Relaxed structures: Pm-3m PdCu3(111) on R-3m B6O(0001)

1 cell of PdCu3(111) on 1 of B6O(0001), with [01-1] along [11-20]; the film is strained by +3.6% and +3.6% in the plane and −2.1% along its normal. The learned potential PET-MAD placed the film on the substrate, for up to three pairs of terminations. DFT then relaxed up to 6 Å on each side of the interface, with the rest of the substrate held and the rest of the film rigid, and the same atoms of each slab alone.

The interface (48 B, 18 Cu, 8 O and 6 Pd atoms), relaxed in r2SCAN+rVV10:
80
Lattice="5.3727 0 0 -2.6864 4.6529 0 0 0 40.32" pbc="T T F"
B 1.869 1.081 6.815
B 3.5 1.081 6.814
B 2.687 2.494 6.815
O 0.001 3.103 7.56
B -1.255 2.378 7.767
B 1.258 2.377 7.773
B 0 4.554 7.769
B 1.257 0.728 8.43
B 4.118 0.726 8.427
B 2.686 3.203 8.43
O 0 0.001 8.72
B 2.688 0.533 9.462
B 1.805 2.062 9.462
B 3.569 2.062 9.46
B -0.89 2.588 10.769
B 0.89 2.588 10.769
B 0 4.13 10.769
O 0 0 11.6
B 0 1.472 11.827
B -1.412 3.917 11.827
B 1.412 3.917 11.827
B 2.686 0.079 12.473
B 1.412 2.287 12.473
B 3.961 2.287 12.473
O 2.686 1.551 12.7
B 0 2.074 13.531
B -0.89 3.616 13.531
B 0.89 3.616 13.531
B 0 1.028 14.856
B -1.796 4.139 14.856
B 1.796 4.139 14.856
O 2.686 1.551 15.687
B 1.412 0.815 15.914
B 3.961 0.815 15.914
B 2.686 3.023 15.914
B 0 1.63 16.56
B -1.275 3.838 16.56
B 1.275 3.838 16.56
O 0 3.102 16.787
B 0.89 0.513 17.617
B 4.484 0.513 17.616
B 2.687 3.625 17.617
B 1.803 1.038 18.938
B 3.574 1.038 18.937
B 2.688 2.572 18.938
O 0.002 3.1 19.712
B -1.264 2.368 19.996
B 1.27 2.368 19.998
B 0.003 4.563 19.997
B 1.277 0.735 20.637
B 4.101 0.734 20.634
B 2.688 3.178 20.637
O -2.684 4.651 20.805
B 2.69 0.481 21.699
B 1.764 2.083 21.699
B 3.614 2.082 21.699
Pd -0.012 3.108 23.001
Cu 1.339 0.787 23.389
Cu 4.004 0.789 23.396
Cu 2.674 3.099 23.389
Cu 1.272 2.367 25.35
Pd 5.352 0.011 25.386
Cu -1.31 2.37 25.354
Cu -0.022 4.601 25.354
Cu -0.012 1.562 27.417
Pd 2.672 1.558 27.376
Cu -1.353 3.881 27.418
Cu 1.327 3.881 27.417
Cu 1.333 0.775 29.444
Cu 4.027 0.774 29.445
Cu 2.682 3.108 29.446
Pd -0.005 3.104 29.457
Cu 2.679 0.021 31.489
Pd 5.366 0.005 31.506
Cu 1.352 2.317 31.489
Cu 4.006 2.318 31.49
Cu -0.009 1.614 33.495
Cu 1.282 3.848 33.491
Cu -1.299 3.851 33.493
Pd 2.678 1.554 33.558

The strained slab of Pm-3m PdCu3(111) alone (18 Cu and 6 Pd atoms), relaxed in r2SCAN+rVV10:
24
Lattice="5.3727 0 0 -2.6864 4.6529 0 0 0 24" pbc="T T F"
Cu 1.397 0.807 6.93
Cu 3.978 0.809 6.932
Cu 2.684 3.043 6.931
Pd -0.002 3.105 6.869
Pd 0.005 0.001 8.917
Cu -1.322 2.334 8.937
Cu 1.327 2.336 8.936
Cu 0.005 4.633 8.938
Cu 0.001 1.547 10.979
Pd 2.687 1.55 10.967
Cu -1.348 3.878 10.978
Cu 1.348 3.878 10.979
Cu 1.338 0.771 13.016
Cu 4.032 0.771 13.017
Pd 0 3.1 13.029
Cu 2.687 3.105 13.019
Cu 2.684 0.018 15.062
Pd 5.371 0.001 15.079
Cu 1.357 2.314 15.062
Cu 4.011 2.314 15.063
Cu -0.004 1.61 17.068
Pd 2.683 1.551 17.131
Cu -1.294 3.848 17.066
Cu 1.287 3.844 17.063
